Relaxed structures: Hf4Ni3Au

In Hf4Ni3Au, a fraction x of the Au atoms was replaced by Cu. Every composition used one cell of 16 atoms with 2 of these sites, and the atoms and the lattice relaxed.

Hf8Ni6CuAu (Cm), relaxed in PBEsol:
{"group": "Cm", "cell": {"a": 10.557, "b": 8.174, "c": 6.697, "beta": 115.35}, "sites": [["Au", "2a", 0.2048, 0.5, 0.8653], ["Cu", "2a", 0.2086, 0, 0.8626], ["Hf", "2a", 0.2463, 0, 0.4917], ["Hf", "2a", 0.2473, 0.5, 0.4823], ["Hf", "2a", 0.491, 0, 0.9983], ["Hf", "2a", 0.4969, 0.5, 0.9989], ["Hf", "4b", 0.0336, 0.2394, 0.6393], ["Hf", "4b", 0.299, 0.2391, 0.1586], ["Ni", "2a", 0.4563, 0.5, 0.3563], ["Ni", "2a", 0.466, 0, 0.3778], ["Ni", "4b", 0.0813, 0.2493, 0.2773], ["Ni", "4b", 0.3276, 0.2445, 0.7733]]}

Hf4Ni3Cu (Pm), relaxed in r2SCAN:
{"group": "Pm", "cell": {"a": 5.316, "b": 4.085, "c": 6.475, "beta": 112.62}, "sites": [["Cu", "1a", 0.5527, 0, 0.1327], ["Hf", "1a", 0.0005, 0, 0.5118], ["Hf", "1a", 0.9917, 0, 0.0068], ["Hf", "1b", 0.4342, 0.5, 0.3551], ["Hf", "1b", 0.4411, 0.5, 0.8442], ["Ni", "1a", 0.5523, 0, 0.6318], ["Ni", "1b", 0.8749, 0.5, 0.2247], ["Ni", "1b", 0.8874, 0.5, 0.7279]]}

Hf4Ni3Cu (Pm), relaxed in PBEsol:
{"group": "Pm", "cell": {"a": 5.255, "b": 4.063, "c": 6.467, "beta": 112.54}, "sites": [["Cu", "1a", 0.553, 0, 0.1339], ["Hf", "1a", 0.0028, 0, 0.5119], ["Hf", "1a", 0.9925, 0, 0.0066], ["Hf", "1b", 0.4312, 0.5, 0.3548], ["Hf", "1b", 0.4411, 0.5, 0.8447], ["Ni", "1a", 0.554, 0, 0.6319], ["Ni", "1b", 0.8733, 0.5, 0.2245], ["Ni", "1b", 0.887, 0.5, 0.7266]]}
